Relaxed structures from a DFT study of gaseous PtO3; name: platinum trioxide

They can include metastable forms and fragments. An ion may have rearranged or come apart. Learned potentials proposed many of the starting structures.

The neutral form of PtO3 (3 O and 1 Pt atoms, triplet), relaxed in ωB97X-D3(BJ):
4
pbc="F F F"
Pt 0 0 0
O -1.098 0.754 -1.088
O 0.197 0.621 1.592
O 0.902 -1.375 -0.504

The cation of PtO3 (3 O and 1 Pt atoms, charge +1, doublet), relaxed in ωB97X-D3(BJ):
4
pbc="F F F"
Pt -0.033 0.022 -0.031
O -1.141 0.777 -1.093
O 0.27 0.573 1.586
O 0.905 -1.372 -0.462

The anion of PtO3 (3 O and 1 Pt atoms, charge -1, doublet), relaxed in ωB97X-D3(BJ):
4
pbc="F F F"
Pt 0.005 0.021 0.05
O -1.074 0.74 -1.149
O 0.204 0.629 1.676
O 0.865 -1.39 -0.577
